Relaxed point defects in La2CrAlO6 (P21/c)

Each is one defect in a periodic cell, named by the atoms that it adds and removes. Nearby atoms may have rearranged, and its site needn't be the most stable one. Unless it was free, the lattice is the bulk crystal's, which may come from another functional.

One O vacancy (Al8Cr8La16O47), relaxed in r2SCAN:
79
Lattice="0.0407 0 10.8201 -7.6737 5.4388 5.368 -15.3475 0 10.736" pbc="T T T"
Cr 0.01 0.001 2.714
O -3.689 1.29 4.108
La -5.681 0.026 5.394
O -5.698 2.491 5.414
O -7.854 1.123 6.474
O -3.629 1.437 6.814
O -7.526 3.858 6.943
O -5.684 0.179 7.984
La -9.592 2.709 8.039
La -5.721 2.697 8.114
O -9.637 5.195 8.109
O -7.781 1.573 9.201
O -11.695 4.005 9.339
O -11.401 1.284 9.481
O -3.698 1.288 9.519
O -7.463 4.289 9.645
O -9.62 2.932 10.706
La -9.599 5.418 10.739
La -13.392 0.031 10.793
La -1.904 0.008 10.784
O -5.685 2.478 10.83
Al -11.494 2.726 10.769
Cr -7.652 2.708 10.774
Al -3.814 2.721 10.804
Cr -15.35 2.787 10.813
O -13.377 2.547 10.883
O -7.837 1.122 11.9
O -15.546 1.201 11.931
O -11.558 4.154 12.043
O -11.299 1.424 12.177
O -3.624 1.419 12.22
O -7.528 3.857 12.355
O -13.366 0.24 13.408
La -17.329 2.692 13.428
La -9.595 2.732 13.444
Cr -15.328 5.369 13.371
Cr -7.642 0.006 13.49
O -5.672 0.236 13.455
La -13.367 2.711 13.503
La -5.704 2.725 13.519
O -17.306 5.166 13.453
Al -11.48 5.437 13.461
O -9.608 5.225 13.552
O -15.475 1.565 14.588
O -7.774 1.61 14.589
O -19.364 4.011 14.706
O -11.671 4.008 14.75
O -11.366 1.299 14.878
O -15.103 4.221 14.932
O -7.439 4.315 15.075
Al -19.172 2.731 16.136
Cr -15.324 2.711 16.144
O -17.295 2.966 16.1
O -9.602 2.959 16.142
La -17.281 5.433 16.088
La -13.375 0.003 16.194
O -13.353 2.476 16.209
Al -11.476 2.721 16.178
Cr -7.629 2.719 16.184
La -13.38 5.438 16.183
O -15.524 1.145 17.29
O -11.614 4.149 17.449
O -19.306 4.158 17.405
O -11.281 1.424 17.593
O -15.174 3.866 17.716
O -13.347 0.232 18.812
La -17.248 2.713 18.824
Al -19.161 5.433 18.828
Cr -15.314 0.007 18.864
La -13.378 2.714 18.899
O -17.286 5.2 18.891
Al -11.473 5.426 18.867
O -15.428 1.59 19.987
O -19.348 4.008 20.115
O -15.119 4.329 20.454
O -17.286 2.966 21.539
La -17.274 5.436 21.504
O -19.308 4.143 22.821
Al -19.149 5.431 24.235
